Relaxed structures: amorphous Si52Al30Y18 oxide

A learned potential made each cell by melting and quenching, and set its density. DFT then relaxed only the atoms.

A cell of the glass (Al9O51Si15Y5), relaxed in r2SCAN:
80
Lattice="10.3088 0 0 0 10.3088 0 0 0 10.3088" pbc="T T T"
O 8.571 5.446 0.043
Si 8.06 1.751 0.091
O 5.548 5.343 0.13
Al 3.832 5.584 0.08
O 7.096 7.886 0.06
O 6.539 2.273 0.157
O 5.29 9.885 0.231
O 0.471 0.153 0.459
O 8.039 0.059 0.617
Si 2.049 10.041 0.583
O 9.933 7.748 0.731
Y 1.926 3.169 0.766
O 9.118 2.716 0.88
O 2.776 1.106 1.137
Si 9.039 4.343 1.223
Al 9.624 9.416 1.227
O 2.195 8.712 1.438
O 0.277 4.697 1.521
Y 4.892 1.512 1.599
O 3.09 5.692 1.764
O 7.769 4.369 2.195
Y 1.122 6.895 2.2
O 3.709 3.3 2.374
Si 3.901 4.804 2.938
O 5.428 5.345 2.992
O 9.622 9.385 2.953
O 5.7 0.311 3.06
Si 6.828 4.681 3.483
O 0.018 6.34 3.906
O 6.418 3.334 4.258
O 7.721 5.705 4.331
O 3.228 5.042 4.405
Si 5.09 0.093 4.512
O 3.614 0.841 4.503
Si 9.929 9.864 4.454
O 9.604 3.859 4.595
O 9.308 1.107 4.699
O 1.248 9.97 4.651
O 1.385 2.249 4.849
Si 9.301 5.494 4.796
O 4.964 8.864 4.954
Si 2.174 0.866 5.202
Si 10.118 2.483 5.229
O 5.935 0.955 5.622
O 9.368 8.952 5.657
Al 5.853 2.766 5.787
Si 3.694 5.218 5.979
O 4.606 6.538 6.096
O 9.206 5.872 6.342
Si 5.253 8.013 6.328
O 4.577 3.887 6.429
O 6.839 7.857 6.526
O 2.314 0.769 6.823
O 9.862 2.38 6.807
Y 7.859 0.71 6.964
O 2.439 5.381 6.987
O 6.811 2.66 7.234
Al 7.885 6.63 7.182
Al 10.153 8.551 7.239
O 1.37 7.773 7.503
O 4.561 8.827 7.536
O 9.966 10.18 7.83
Si 1.994 6.448 8.182
Al 10.284 1.507 8.26
O 6.902 5.629 8.254
O 9.023 7.546 8.286
Si 2.692 1.058 8.359
O 4.277 1.414 8.49
O 6.729 10.005 8.623
Y 5.545 3.671 8.699
Al 4.818 9.989 8.765
O 8.683 1.736 8.945
O 1.521 2.033 8.958
O 0.856 5.791 9.176
O 3.264 6.67 9.18
O 2.711 9.994 9.307
Al 9.761 6.684 9.645
O 3.484 3.908 9.88
Al 6.929 6.198 9.916
Si 6.817 9.43 10.152

A cell of the glass (Al9O51Si15Y5), relaxed in r2SCAN:
80
Lattice="10.3088 0 0 0 10.3088 0 0 0 10.3088" pbc="T T T"
Si 3.153 2.728 0.298
O 3.182 4.366 0.404
O 1.729 2.031 0.464
O 10.279 7.928 0.579
O 2.914 7.252 0.707
Al 0.201 1.431 0.952
Al 8.503 7.529 0.987
O 7.66 9.136 1.008
Si 3.756 8.596 1.218
O 7.033 1.855 1.279
O 7.148 6.367 1.303
O 4.055 2.209 1.665
O 5.123 7.894 1.807
O 9.691 2.529 2.047
O 0.126 10.25 1.957
Al 0.34 8.494 2.206
O 3.405 9.846 2.231
Y 8.257 0.369 2.364
Si 5.963 6.577 2.391
Y 6.007 3.276 2.465
O 5.032 5.242 2.588
Si 3.681 1.004 2.783
O 9.184 7.586 2.788
O 1.793 8.211 3.051
O 8.813 4.777 3.308
Si 9.473 3.326 3.427
O 2.407 1.596 3.548
O 5.061 1.014 3.68
Al 8.395 6.414 3.894
O 6.652 6.736 3.855
O 7.324 9.915 4.031
O 8.269 2.362 4.122
O 0.52 3.284 4.323
O 6.133 3.67 4.65
Si 2.166 8.054 4.607
O 3.179 6.838 4.745
Si 6.046 0.149 4.759
Si 1.782 2.393 4.828
Y 4.397 5.181 5.053
O 0.688 7.764 5.231
Si 7.221 2.711 5.377
O 5.292 9.202 5.421
O 2.969 3.275 5.51
O 2.606 9.393 5.467
O 8.829 6.367 5.635
O 6.49 1.328 5.825
O 1.268 1.286 5.893
Si 10.294 6.767 6.221
O 8.092 3.371 6.559
O 0.967 5.545 6.625
Si 2.149 0.118 6.65
O 5.119 6.696 6.651
Si 5.463 8.312 6.754
O 3.469 1.003 7.238
O 4.648 4.114 7.232
O 6.987 8.254 7.343
Al 3.374 2.868 7.364
O 9.807 7.513 7.583
Al 8.117 7.008 7.79
O 4.679 9.055 7.936
O 1.352 9.806 7.889
O 1.86 3.451 8.037
Si 8.197 4.031 8.045
O 7.227 5.417 7.964
Al 5.37 5.492 7.956
Si 1.016 4.795 8.077
O 9.708 4.548 8.397
Al 4.474 0.384 8.787
O 7.565 3.093 9.135
O 1.775 5.831 9.115
Y 10.049 9.138 9.139
O 6.28 0.477 9.185
O 3.965 2.148 9.316
O 4.576 6.14 9.365
O 8.18 7.528 9.471
Y 6.239 8.621 9.763
Al 7.508 1.544 9.906
O 9.244 0.916 10.04
Si 3.109 5.903 10.071
O 4.145 9.516 10.246

A cell of the glass (Al8O51Si15Y6), relaxed in r2SCAN:
80
Lattice="10.3458 0 0 0 10.3458 0 0 0 10.3458" pbc="T T T"
Si 2.48 1.726 0.177
O 3.825 2.603 0.222
O 8.484 0.681 0.251
Y 4.594 9.164 0.341
Si 4.253 5.776 0.423
Si 9.267 9.665 0.398
O 9.881 4.636 0.486
O 0.516 9.876 0.518
O 1.208 2.51 0.762
O 5.304 4.573 0.82
O 2.762 5.514 0.865
O 2.87 0.415 1.082
Y 7.698 4.379 1.166
O 6.296 2.357 1.271
O 4.918 6.991 1.293
Si 4.829 3.076 1.402
Si 0.182 3.538 1.472
O 0.057 7.152 1.544
O 2.563 8.307 1.539
O 7.945 6.434 1.626
Si 1.73 9.649 1.58
O 8.692 9.04 1.814
O 9.225 2.798 2.104
Si 8.971 7.453 2.313
O 5.345 9.095 2.458
Y 1.845 6.492 2.622
O 0.926 4.313 2.717
O 4.159 3.172 2.831
Si 5.081 7.596 2.897
O 1.111 9.985 2.999
Y 9.194 0.878 3.446
O 3.697 7.233 3.742
O 6.14 6.798 3.821
O 9.123 7.468 3.904
O 0.766 1.781 4.192
Al 0.864 3.482 4.27
Al 3.913 3.407 4.579
O 7.492 4.785 4.568
Al 1.374 0.182 4.691
O 8.175 2.181 4.711
O 1.312 7.317 4.918
Si 6.188 5.684 5.041
O 3.052 9.634 4.983
O 2.291 4.03 5.106
O 4.937 4.694 5.064
O 10.136 9.85 5.096
Al 2.964 7.835 5.244
Al 10.075 8.097 5.228
O 4.081 1.806 5.258
O 9.905 4.129 5.304
Si 8.315 3.627 5.364
Si 3.709 0.463 6.01
O 2.093 0.713 6.521
O 6.333 6.394 6.487
O 3.463 7.258 6.81
O 7.756 3.648 6.903
Y 1.016 4.659 6.958
O 9.676 8.002 6.974
O 4.814 10.211 6.961
O 7.78 9.91 7.493
O 0.745 2.708 7.602
Si 1.184 1.205 7.816
Si 9.212 9.299 7.83
O 10.344 0.12 7.988
Al 6.13 9.813 8.054
O 9.538 5.002 8.223
Al 6.056 6.612 8.185
Si 8.077 4.273 8.353
Si 3.085 7.119 8.372
O 1.716 6.212 8.467
O 5.916 8.23 8.803
O 2.239 1.171 9.045
O 7.151 5.48 8.985
O 4.362 6.103 9.093
O 3.077 8.422 9.25
O 9.15 8.638 9.434
O 5.896 0.458 9.526
O 7.778 3.105 9.488
Y 10.251 6.499 9.711
Al 7.068 1.585 10.166

A cell of the glass (Al9O51Si15Y5), relaxed in r2SCAN:
80
Lattice="10.3088 0 0 0 10.3088 0 0 0 10.3088" pbc="T T T"
Si 8.687 6.88 0.077
Al 6.489 8.688 0.432
O 4.68 4.609 0.496
O 5.364 7.314 0.519
Si 9.455 1.742 0.581
Y 6.911 3.728 0.801
O 8.126 8.17 0.859
O 8.339 5.625 1.072
O 0.044 0.599 1.207
O 1.809 3.862 1.161
Y 3.247 8.435 1.176
Si 5.154 1.189 1.28
O 5.377 9.876 1.313
Al 3.526 3.657 1.495
O 3.778 1.935 1.626
O 8.742 2.664 1.712
O 6.161 1.908 2.417
O 2.128 7.072 2.708
Al 0.652 0.221 2.784
O 6.486 4.953 2.767
O 2.23 9.718 2.801
Al 8.123 5.75 2.858
O 3.679 4.571 2.982
Al 9.151 2.92 3.405
O 9.448 4.657 3.357
Y 1.375 5.175 3.455
O 0.247 1.796 3.664
Si 5.115 4.86 3.736
O 10.281 9.14 3.679
Al 1.603 8.331 3.763
O 8.073 7.151 3.857
Si 6.26 2.198 4.068
O 7.817 2.411 4.366
O 5.38 3.466 4.516
O 4.993 6.175 4.603
Al 9.16 8.273 4.83
O 5.661 0.982 4.968
O 0.564 7.004 4.951
O 2.422 1.325 5.056
Si 1.091 2.17 5.105
O 1.217 3.747 5.074
O 7.923 9.478 5.21
Y 6.474 7.39 5.489
O 2.507 8.433 5.451
Al 6.727 0.04 6.021
Y 3.701 10.276 5.967
O 0.074 1.507 6.25
Si 1.234 7.764 6.237
O 0.203 9.053 6.346
O 5.509 9.109 6.327
O 8.555 7.333 6.416
O 6.989 5.455 6.902
Si 0.2 0.175 7.143
O 5.213 3.38 7.522
Si 8.342 6.209 7.52
O 6.931 1.048 7.59
O 1.438 7.008 7.629
O 1.685 0.191 7.813
O 9.698 5.377 7.759
O 4.092 0.87 8.009
Si 6.032 4.657 8.025
O 9.287 10.287 8.162
Al 5.477 1.907 8.378
O 5.054 5.85 8.565
Si 0.63 5.988 8.639
Si 7.833 0.287 8.788
Si 2.742 0.753 8.955
O 1.507 4.695 8.992
O 7.885 6.791 8.966
O 7.091 4.113 9.098
O 6.848 9.441 9.22
O 2.423 2.286 9.391
O 10.239 2.759 9.9
O 10.278 6.776 9.924
O 8.165 1.257 10.038
Si 1.399 3.411 9.951
Si 4.485 6.109 10.071
O 2.884 10.005 10.1
O 5.636 1.861 10.156
O 3.017 6.698 10.19

A cell of the glass (Al9O51Si15Y5), relaxed in r2SCAN:
80
Lattice="10.3088 0 0 0 10.3088 0 0 0 10.3088" pbc="T T T"
Si 2.923 3.491 0.017
O 7.03 0.895 0.167
Si 0.282 0.225 0.718
Al 0.697 7.733 0.83
O 9.73 4.727 0.948
O 1.306 9.332 0.929
O 4.651 9.24 0.988
O 9.152 10.221 1.393
O 0.868 1.512 1.516
Al 6.864 5.811 1.544
Si 7.632 0.423 1.555
O 2.87 3.571 1.635
O 6.565 4.094 1.556
O 5.714 7.084 1.909
Si 5.532 8.643 2.204
O 6.903 9.496 2.306
Al 9.634 5.624 2.414
O 0.359 7.137 2.451
O 7.605 1.689 2.647
O 5.056 2.352 2.699
Si 6.56 2.996 2.711
O 8.056 6.112 2.728
Si 3.586 3.008 2.951
Si 1.078 1.59 3.121
O 2.793 1.495 3.327
O 0.842 3.133 3.565
O 4.8 9.025 3.695
O 0.115 0.692 3.996
O 7.033 3.581 4.145
O 3.492 4.044 4.127
O 0.038 5.395 4.091
Al 3.887 0.317 4.282
Al 0.373 7.159 4.258
O 5.314 6.187 4.834
Si 0.437 4.016 4.857
Y 8.683 1.498 5.052
Al 5.345 7.913 5.134
O 2.578 9.894 5.112
O 4.942 1.304 5.215
Al 6.524 4.92 5.186
O 1.86 7.279 5.182
O 9.503 7.783 5.34
O 9.528 3.337 5.648
O 6.918 8.385 5.673
Y 3.487 5.343 5.835
O 7.762 5.828 5.974
Si 2.505 8.575 5.993
O 1.492 4.268 6.055
Si 8.123 7.389 6.108
O 5.429 3.885 6.204
O 4.008 8.037 6.278
Si 5.554 2.248 6.376
O 7.098 1.753 6.648
O 9.817 1.07 7.063
O 1.474 8.926 7.273
O 8.538 7.649 7.693
Al 0.843 0.209 7.843
O 4.789 1.972 7.763
Y 0.4 3.259 7.807
O 2.568 6.081 7.827
O 2.261 1.209 7.949
Y 0.481 7.036 8.146
O 9.805 5.2 8.564
Si 3.725 1.194 8.676
Y 8.024 1.26 8.654
O 4.304 9.993 8.872
O 8.656 3.184 9.278
Si 3.138 6.259 9.343
O 10.297 0.437 9.425
O 4.281 7.39 9.403
Al 7.98 7.51 9.37
O 1.558 3.516 9.519
O 6.586 8.552 9.522
Si 4.987 8.804 9.751
Si 8.934 4.69 9.857
O 3.745 4.863 9.901
O 3.686 2.073 10.032
O 9.634 7.734 10.005
O 7.662 5.837 10.083
O 1.783 6.802 10.1

A cell of the glass (Al9O51Si15Y5), relaxed in r2SCAN:
80
Lattice="10.3088 0 0 0 10.3088 0 0 0 10.3088" pbc="T T T"
O 7.919 9.309 0.337
O 1.414 4.274 0.485
O 3.682 5.418 0.55
O 0.216 9.389 0.499
O 8.696 1.631 0.644
Si 7.198 2.217 0.55
O 2.449 7.935 0.571
Y 9.227 4.686 0.77
O 3.376 2.617 0.977
Al 8.017 7.742 1.137
O 4.722 0.26 1.283
Si 2.896 4.141 1.267
Si 1.527 9.071 1.335
O 2.223 0.191 1.585
O 6.254 7.622 1.7
Si 3.526 1.163 1.824
O 6.441 2.533 1.892
O 9.082 7.102 2.347
O 8.996 3.596 2.684
O 1.17 8.259 2.692
O 2.751 4.473 2.802
O 5.586 5.419 3.094
Si 5.607 7.052 3.125
O 3.557 1.563 3.367
Si 10.271 7.458 3.392
O 10.018 0.76 3.671
Y 6.838 3.698 3.717
O 3.953 7.043 3.738
Al 9.71 2.481 3.841
O 0.437 6.006 3.928
Al 3.776 5.205 3.985
O 6.095 7.964 4.354
O 9.846 8.45 4.605
O 5.982 1.693 4.811
Al 4.245 2.078 4.817
O 0.633 3.325 4.805
Si 9.555 10.026 4.805
O 4.556 3.858 4.978
Si 0.891 4.931 5.036
O 7.835 5.171 4.95
O 7.94 10.107 5.031
O 8.44 2.331 5.209
Al 4.563 7.927 5.253
O 2.445 5.23 5.391
Si 7.304 1.173 5.55
O 3.852 9.344 5.929
O 10.246 0.251 6.227
O 3.388 1.595 6.277
O 10.17 5.081 6.338
Si 8.49 5.297 6.37
O 4.601 6.74 6.537
Si 3.367 0.131 6.984
O 7.007 1.001 7.149
Y 3.885 4.513 7.051
Y 10.074 2.834 7.238
O 8.162 6.571 7.226
O 8.072 3.966 7.322
Si 0.297 9.973 7.732
O 1.954 10.021 7.725
O 5.447 2.909 7.964
O 1.968 3.61 8.011
Al 5.505 7.04 8.023
O 4.569 0.289 8.181
Si 5.812 1.359 8.192
O 9.784 8.666 8.15
O 5.627 5.347 8.361
Al 6.745 4.076 8.482
O 6.687 8.24 8.49
Al 8.379 7.644 8.555
O 10 0.876 8.686
O 10.061 4.345 9.015
O 2.105 6.026 8.953
Si 1.339 4.573 9.145
O 4.346 7.527 9.314
O 6.433 1.223 9.702
Si 3.136 6.748 10.045
O 7.418 3.674 10.055
O 8.466 6.661 10.108
Al 9.285 0.143 10.276
Y 5.654 9.262 10.299
